Relaxed structures: Pca21 ZrO2(110) on F-43m BeSe(110)

1 cell of ZrO2(110) on 2 of BeSe(110), with [001] along [001]; the film is strained by +1.4% and −0.3% in the plane and −0.1% along its normal. The learned potential PET-MAD placed the film on the substrate, for up to three pairs of terminations. DFT then relaxed up to 6 Å on each side of the interface, with the rest of the substrate held and the rest of the film rigid, and the same atoms of each slab alone.

The interface (20 Be, 40 O, 20 Se and 20 Zr atoms), relaxed in r2SCAN+rVV10:
100
Lattice="0 5.1555 0 -7.291 0 0 0 0 48" pbc="T T F"
Se -7.289 1.208 6.505
Se -3.643 1.208 6.505
Be -5.466 2.209 7.053
Be -1.821 2.209 7.053
Be -7.288 0.011 8.383
Be -3.643 0.011 8.383
Se -5.467 3.871 8.445
Se -1.821 3.871 8.445
Se -7.29 1.28 10.252
Se -3.645 1.28 10.252
Be -5.467 2.573 10.274
Be -1.821 2.573 10.274
Be -3.646 0 12.074
Be 0 0 12.074
Se -5.468 3.867 12.074
Se -1.823 3.867 12.074
Se -3.646 1.289 13.896
Se 0 1.289 13.896
Be -5.468 2.578 13.896
Be -1.823 2.578 13.896
Be -3.646 0 15.719
Be 0 0 15.719
Se -5.468 3.867 15.719
Se -1.823 3.867 15.719
Se -3.646 1.289 17.542
Se 0 1.289 17.542
Be -5.468 2.578 17.542
Be -1.823 2.578 17.542
Se -5.467 3.869 19.342
Se -1.827 3.877 19.338
Be -3.655 0.03 19.398
Be -7.285 5.136 19.362
Be -1.857 2.475 21.035
Be -5.428 2.54 21.096
Se -7.282 1.26 21.216
Se -3.655 1.255 21.252
Se -1.713 3.734 22.875
Se -5.538 3.867 22.952
Be -0.09 0.03 23.151
Be -3.555 4.543 23.799
O -0.331 0.712 24.576
O -3.396 0.737 24.806
O -3.589 3.357 24.951
Zr -5.306 2.15 25.1
Zr -1.724 2.169 25.09
O -7.099 3.037 25.589
O -5.538 0.345 26.159
Zr -3.585 4.721 26.621
Zr -0.059 4.761 26.685
O -1.755 0.86 26.903
O -1.913 3.438 26.873
O -4.805 2.913 26.98
O -4.143 0.344 28.438
O -7.075 3.492 28.391
O -6.933 0.902 28.534
Zr -1.476 2.183 28.636
Zr -5.258 2.17 28.8
O -3.281 2.919 29.254
O -1.79 0.33 29.741
Zr -7.116 4.761 30.24
Zr -3.591 4.759 30.368
O -5.433 3.46 30.488
O -5.297 0.881 30.62
O -0.903 2.904 30.589
O -3.274 3.467 32.036
O -0.375 0.328 32.067
O -3.137 0.889 32.168
Zr -4.981 2.18 32.29
Zr -1.454 2.18 32.414
O -6.782 2.906 32.915
O -5.289 0.33 33.388
Zr -3.324 4.761 33.887
Zr -7.09 4.759 34.015
O -1.641 3.46 34.135
O -4.402 2.904 34.236
O -1.505 0.881 34.268
O -3.874 0.328 35.714
O -6.773 3.467 35.683
O -6.636 0.889 35.816
Zr -1.189 2.18 35.937
Zr -4.953 2.18 36.061
O -2.99 2.906 36.562
O -1.489 0.332 37.031
Zr -6.792 4.732 37.473
Zr -3.317 4.782 37.619
O -5.13 3.463 37.764
O -5.018 0.877 37.933
O -0.623 2.914 37.886
O -0.015 0.397 39.308
O -2.961 3.497 39.301
O -2.884 0.898 39.427
Zr -4.672 2.204 39.741
Zr -1.195 2.187 39.752
O -6.509 2.973 40.15
O -5.011 0.493 41.002
Zr -2.997 4.685 41.038
Zr -6.926 4.789 41.071
O -1.32 3.51 41.316
O -1.216 0.821 41.526
O -4.136 3.122 41.49

The strained slab of Pca21 ZrO2(110) alone (40 O and 20 Zr atoms), relaxed in r2SCAN+rVV10:
60
Lattice="0 5.1555 0 -7.291 0 0 0 0 30.24" pbc="T T F"
O -0.635 0.527 6.791
O -3.581 3.374 6.75
O -3.458 0.904 6.957
Zr -1.784 2.079 7.228
Zr -5.16 2.18 7.191
O -7.065 3.055 7.28
O -5.559 0.375 8.121
Zr -3.589 4.736 8.516
Zr -0.105 4.755 8.538
O -1.901 3.448 8.84
O -1.817 0.888 8.972
O -4.775 2.946 8.96
O -7.058 3.437 10.339
O -4.156 0.313 10.386
O -6.939 0.866 10.51
Zr -1.466 2.179 10.648
Zr -5.276 2.131 10.792
O -3.291 2.886 11.24
O -1.792 0.306 11.71
Zr -7.118 4.737 12.209
Zr -3.593 4.735 12.337
O -5.435 3.436 12.457
O -5.299 0.858 12.589
O -0.905 2.881 12.558
O -0.377 0.304 14.036
O -3.276 3.444 14.004
O -3.139 0.865 14.137
Zr -4.983 2.157 14.258
Zr -1.456 2.156 14.383
O -6.784 2.883 14.884
O -5.291 0.306 15.357
Zr -3.326 4.737 15.856
Zr -7.092 4.735 15.984
O -1.643 3.436 16.104
O -1.507 0.858 16.237
O -4.404 2.881 16.205
O -3.876 0.304 17.683
O -6.775 3.444 17.652
O -6.638 0.865 17.784
Zr -1.191 2.157 17.906
Zr -4.955 2.156 18.03
O -2.992 2.883 18.531
O -1.491 0.309 19
Zr -6.794 4.709 19.442
Zr -3.319 4.758 19.588
O -5.132 3.439 19.732
O -5.02 0.853 19.901
O -0.625 2.89 19.855
O -0.017 0.373 21.276
O -2.963 3.473 21.27
O -2.886 0.875 21.396
Zr -4.674 2.181 21.71
Zr -1.197 2.163 21.721
O -6.511 2.949 22.118
O -5.013 0.469 22.971
Zr -2.999 4.662 23.007
Zr -6.928 4.766 23.04
O -1.322 3.487 23.285
O -1.218 0.797 23.495
O -4.138 3.098 23.459

The interface (20 Be, 40 O, 20 Se and 20 Zr atoms), relaxed in r2SCAN+rVV10:
100
Lattice="0 5.1555 0 -7.291 0 0 0 0 50.4" pbc="T T F"
Se -7.289 1.208 7.337
Se -3.643 1.208 7.337
Be -5.466 2.209 7.884
Be -1.821 2.209 7.884
Be -7.288 0.011 9.214
Be -3.643 0.011 9.214
Se -5.467 3.871 9.277
Se -1.821 3.871 9.277
Se -7.29 1.28 11.084
Se -3.645 1.28 11.084
Be -5.467 2.573 11.106
Be -1.821 2.573 11.106
Be -3.646 0 12.905
Be 0 0 12.905
Se -5.468 3.867 12.905
Se -1.823 3.867 12.905
Se -3.646 1.289 14.728
Se 0 1.289 14.728
Be -5.468 2.578 14.728
Be -1.823 2.578 14.728
Be -3.646 0 16.551
Be 0 0 16.551
Se -5.468 3.867 16.551
Se -1.823 3.867 16.551
Se -3.646 1.289 18.373
Se 0 1.289 18.373
Be -5.468 2.578 18.373
Be -1.823 2.578 18.373
Be -3.651 0.013 20.23
Se -5.462 3.869 20.167
Se -1.836 3.87 20.189
Be -0.002 5.145 20.18
Se -0.006 1.288 21.969
Be -1.839 2.541 21.965
Be -5.459 2.586 21.963
Se -3.65 1.26 22.12
Se -1.805 3.766 23.825
Se -5.506 3.914 23.755
Be -0.091 0.068 23.872
Be -3.589 5.034 24.137
O -0.193 1.03 25.086
O -3.494 0.642 25.537
Zr -5.551 1.954 25.754
Zr -1.868 1.999 25.942
O -3.881 3.042 26.26
O -6.935 3.207 26.371
O -5.858 0.863 27.45
O -1.566 0.677 27.619
O -1.801 3.272 27.566
Zr -3.53 4.484 27.713
Zr -7.21 4.446 27.906
O -5.259 3.682 28.458
O -3.732 1.171 28.862
Zr -1.81 1.913 29.373
Zr -5.531 1.874 29.488
O -0.12 3.18 29.62
O -7.242 0.622 29.716
O -2.908 3.764 29.691
O -5.236 3.172 31.147
O -2.337 1.156 31.178
O -5.098 0.595 31.279
Zr -6.943 4.459 31.401
Zr -3.416 4.459 31.525
O -1.453 3.733 32.026
O -7.251 1.154 32.499
Zr -5.286 1.879 32.998
Zr -1.761 1.88 33.127
O -3.603 3.179 33.246
O -6.364 3.735 33.347
O -3.467 0.603 33.379
O -5.836 1.156 34.825
O -1.444 3.172 34.794
O -1.307 0.595 34.927
Zr -3.151 4.459 35.048
Zr -6.915 4.459 35.173
O -4.952 3.733 35.673
O -3.459 1.154 36.147
Zr -1.494 1.879 36.646
Zr -5.26 1.88 36.774
O -7.102 3.179 36.894
O -6.966 0.603 37.026
O -2.572 3.735 36.995
O -4.95 3.179 38.434
O -2.037 1.16 38.48
O -4.796 0.597 38.557
Zr -6.661 4.475 38.66
Zr -3.071 4.494 38.787
O -1.13 3.775 39.364
O -6.958 1.194 39.756
Zr -4.987 1.884 40.258
O -3.278 3.172 40.521
Zr -1.403 1.872 40.591
O -5.997 3.816 40.617
O -3.202 0.63 40.698
O -5.641 1.289 42.047
Zr -2.763 4.386 42.144
O -1.077 0.492 42.202
O -1.167 3.136 42.212
Zr -6.411 4.671 42.306
O -4.537 4.188 43.075

The strained slab of Pca21 ZrO2(110) alone (40 O and 20 Zr atoms), relaxed in r2SCAN+rVV10:
60
Lattice="0 5.1555 0 -7.291 0 0 0 0 32" pbc="T T F"
O -0.384 1.593 7.016
Zr -5.807 2.056 7.775
O -3.769 0.542 7.891
Zr -2.169 1.792 7.938
O -3.853 3.052 7.894
O -6.559 3.84 8.058
O -1.73 3.181 9.389
O -6.226 1.213 9.472
Zr -3.533 4.429 9.506
O -1.651 0.574 9.561
Zr -7.235 4.44 9.828
O -5.266 3.755 10.346
O -3.798 1.184 10.717
Zr -1.851 1.891 11.3
Zr -5.561 1.877 11.426
O -0.136 3.151 11.535
O -2.891 3.721 11.611
O -7.275 0.58 11.66
O -2.355 1.135 13.095
O -5.254 3.151 13.063
O -5.116 0.574 13.196
Zr -6.961 4.438 13.317
Zr -3.434 4.438 13.442
O -1.471 3.712 13.943
O -7.269 1.133 14.416
Zr -5.304 1.858 14.915
Zr -1.779 1.859 15.043
O -3.621 3.158 15.163
O -3.485 0.581 15.296
O -6.382 3.714 15.264
O -5.854 1.135 16.742
O -1.462 3.151 16.711
O -1.325 0.574 16.843
Zr -3.169 4.438 16.965
Zr -6.933 4.438 17.089
O -4.97 3.712 17.59
O -3.477 1.133 18.063
Zr -1.512 1.858 18.562
Zr -5.278 1.859 18.69
O -7.12 3.158 18.81
O -6.984 0.581 18.943
O -2.59 3.714 18.911
O -2.055 1.139 20.396
O -4.968 3.158 20.35
O -4.814 0.576 20.474
Zr -6.679 4.454 20.576
Zr -3.089 4.473 20.703
O -1.148 3.754 21.28
O -6.976 1.173 21.673
Zr -5.005 1.863 22.175
O -3.296 3.151 22.438
Zr -1.421 1.851 22.508
O -6.015 3.795 22.534
O -3.22 0.609 22.615
O -5.659 1.268 23.964
O -1.095 0.471 24.118
O -1.185 3.115 24.129
Zr -2.781 4.365 24.061
Zr -6.429 4.65 24.223
O -4.556 4.167 24.991
